Relaxed surfaces of AlF3 (R-3c)

Miller indices refer to the conventional cell with roughly a = 4.9 Å, c = 12.5 Å. A slab's termination, or an adsorbate's site, needn't be the most stable one. Unless it was free, the lattice is the bulk crystal's, which may come from another functional.

A (01-18) slab (16 Al and 48 F atoms), relaxed in r2SCAN:
64
Lattice="4.8858 0 0 0 12.0261 0 0 0 25.3803" pbc="T T F"
F 0.023 3.606 6.257
F 4.863 9.62 6.257
F 2.98 1.064 7.648
F 1.906 7.077 7.648
Al 0.006 4.144 7.78
Al 4.88 10.157 7.78
F 3.872 5.467 8.133
F 1.014 11.48 8.133
F 1.508 4.663 8.416
F 3.378 10.676 8.416
Al 2.486 0.198 8.989
F 4.439 3.029 9.01
Al 2.4 6.211 8.989
F 0.447 9.043 9.01
F 1.433 1.486 9.679
F 3.452 7.499 9.679
F 3.913 0.717 9.997
F 0.973 6.73 9.997
Al 0.004 2.114 10.542
F 2.871 5.173 10.452
Al 4.882 8.127 10.542
F 2.015 11.186 10.452
F 0.993 3.541 11.058
F 3.893 9.554 11.058
F 3.453 2.847 11.332
F 1.433 8.86 11.332
Al 2.434 4.223 11.916
Al 2.451 10.236 11.916
F 0.445 1.221 12.027
F 4.441 7.234 12.027
F 1.417 5.562 12.57
F 3.469 11.575 12.57
F 3.86 4.887 12.81
F 1.026 10.9 12.81
F 1.998 3.215 13.353
F 2.887 9.228 13.353
Al 0.009 0.212 13.464
Al 4.877 6.225 13.464
F 3.876 1.589 14.048
F 1.01 7.602 14.048
F 1.45 0.895 14.322
F 3.436 6.908 14.322
Al 2.439 2.321 14.839
Al 2.447 8.334 14.839
F 0.428 5.275 14.928
F 4.458 11.288 14.928
F 3.416 3.719 15.383
F 1.47 9.732 15.383
F 1.009 2.95 15.701
F 3.876 8.963 15.701
F 2.89 1.406 16.37
Al 4.843 4.238 16.391
F 1.996 7.419 16.37
Al 0.043 10.251 16.391
F 3.951 5.786 16.964
F 0.935 11.799 16.964
F 1.429 4.982 17.248
F 3.457 10.995 17.248
Al 2.437 0.292 17.6
Al 2.449 6.305 17.6
F 4.349 3.372 17.733
F 0.537 9.385 17.733
F 2.42 0.829 19.123
F 2.466 6.842 19.123

A (12-32) slab (14 Al and 42 F atoms), relaxed in r2SCAN:
56
Lattice="7.0102 0 0 3.2056 7.9208 0 0 0 26.0473" pbc="T T F"
F 6.3 6.427 6.827
F 3.61 7.555 7.431
F 8.486 6.423 8.14
Al 6.713 6.339 8.407
Al 3.247 6.376 8.514
F 2.965 2.057 8.625
F 3.061 4.637 8.778
F 5.004 6.141 9.006
F 7.022 4.674 9.061
F 5.096 3.251 9.509
Al 3.283 3.165 9.838
F 6.954 7.459 9.782
Al 6.761 3.242 10.047
F 2.875 6.946 10.137
F 6.644 1.515 10.334
F 1.484 3.191 10.327
F 1.667 0.247 11.118
F 3.64 1.849 11.067
F 3.528 4.345 11.3
Al 3.419 0.133 11.461
Al 6.933 0.13 11.505
F 6.399 3.827 11.635
F 5.173 0.021 11.865
F 6.403 6.322 11.964
F 8.458 5.009 12.618
F 3.444 6.628 12.554
F 7.135 1.291 12.851
Al 3.206 4.907 13.024
Al 6.711 4.907 13.024
F 3.081 0.602 13.197
F 4.964 4.805 13.429
F 2.967 3.186 13.493
F 7.018 3.492 14.083
F 5.043 1.872 14.182
F 7.022 5.987 14.412
Al 3.283 1.763 14.542
Al 6.797 1.761 14.587
F 2.883 5.469 14.747
F 1.539 1.646 14.929
F 6.576 0.044 14.98
F 3.572 0.378 15.713
F 4.927 6.623 15.72
F 3.536 2.868 15.911
Al 6.66 6.572 16
Al 3.128 6.649 16.209
F 6.468 2.355 16.266
F 8.325 6.563 16.538
F 8.418 3.673 17.041
F 6.399 5.14 16.986
F 3.35 5.177 17.27
F 3.446 7.757 17.423
Al 3.164 3.438 17.534
Al 6.708 3.475 17.64
F 4.935 3.391 17.908
F 2.801 2.259 18.616
F 7.122 3.387 19.22

A (11-26) slab (14 Al and 42 F atoms), relaxed in r2SCAN:
56
Lattice="7.0102 0 0 -3.4052 7.7472 0 0 0 24.4627" pbc="T T F"
F 3.523 2.399 6.007
F 5.571 3.205 7.211
Al 3.634 3.25 7.401
F 1.733 3.484 7.377
F 0.171 5.442 7.474
F 3.099 7.334 7.752
Al 0.079 3.653 7.921
F 3.819 4.891 7.899
F 0.312 2.166 8.889
F -1.631 6.683 8.908
F 3.555 2.528 8.985
Al 3.555 6.354 9.032
Al 0.048 6.172 9.193
F -0.59 4.414 9.332
F 1.807 5.73 9.311
F 3.919 0.146 9.458
F 3.422 7.701 10.242
F 3.973 5.301 10.503
F 1.958 1.27 10.62
Al 0.198 1.642 10.648
Al 3.716 1.588 10.582
F 5.449 1.995 10.568
F -0.05 5.976 10.966
F 0.599 3.336 11.125
F 3.441 3.08 11.579
F 3.941 0.583 12.057
Al 0.3 4.754 12.231
Al 3.805 4.754 12.231
F 2.053 5.163 12.171
F -1.454 4.344 12.292
F 0.063 1.177 12.405
F 4.168 6.427 12.883
F 0 6.171 13.338
F 0.649 3.532 13.497
Al 3.806 0.118 13.815
F 2.046 0.49 13.843
Al 0.289 0.172 13.88
F 2.16 7.512 13.895
F 3.636 4.206 13.96
F 4.187 1.806 14.221
F 0.085 1.614 15.005
F 1.189 5.093 15.131
F -1.208 3.777 15.152
Al 0.551 3.336 15.27
Al 4.055 3.153 15.43
F -2.956 6.979 15.477
F 2.23 2.825 15.555
F 0.287 7.342 15.573
Al 0.52 5.854 16.541
F 3.79 4.616 16.564
F 4.51 2.174 16.711
F 0.428 4.065 16.989
F -1.134 6.023 17.085
Al 3.975 6.257 17.062
F 2.038 6.303 17.252
F -2.924 7.108 18.456

A (10-11) slab (12 Al and 36 F atoms), relaxed in r2SCAN:
48
Lattice="4.8858 0 0 0 8.7871 0 0 0 25.9419" pbc="T T F"
F 0.465 0.028 6.585
F 3.257 5.037 6.914
F 2.698 2.486 7.489
Al 2.544 4.073 8.045
Al 4.873 0.022 8.123
F 3.494 7.881 8.545
F 0.898 3.705 8.645
F 4.629 1.486 8.97
F 2.106 5.767 9.006
F 1.105 8.09 9.23
F 3.491 3.781 9.535
Al 2.524 7.169 9.945
Al 0.089 2.931 10.025
F 1.559 2.046 10.599
F 4.003 6.404 10.618
F 2.923 8.693 10.886
F 0.539 4.301 11.081
F 4.018 2.162 11.345
F 1.528 6.636 11.345
Al 2.535 1.343 11.947
Al 0.094 5.758 12
F 1.089 0.467 12.564
F 3.516 4.925 12.644
F 2.147 2.796 12.971
F 4.54 7.19 12.971
F 3.516 0.668 13.298
F 1.089 5.126 13.378
Al 0.094 8.622 13.942
Al 2.535 4.25 13.995
F 4.018 3.43 14.597
F 1.528 7.744 14.597
F 0.539 1.292 14.861
F 2.923 5.687 15.056
F 1.559 3.546 15.343
F 4.003 7.976 15.323
Al 0.089 2.662 15.917
Al 2.524 7.21 15.997
F 3.491 1.811 16.407
F 1.105 6.29 16.712
F 2.106 8.613 16.936
F 4.629 4.107 16.972
F 0.898 1.887 17.296
F 3.494 6.498 17.397
Al 4.873 5.571 17.819
Al 2.544 1.52 17.897
F 2.698 3.107 18.453
F 3.257 0.556 19.028
F 0.465 5.564 19.357
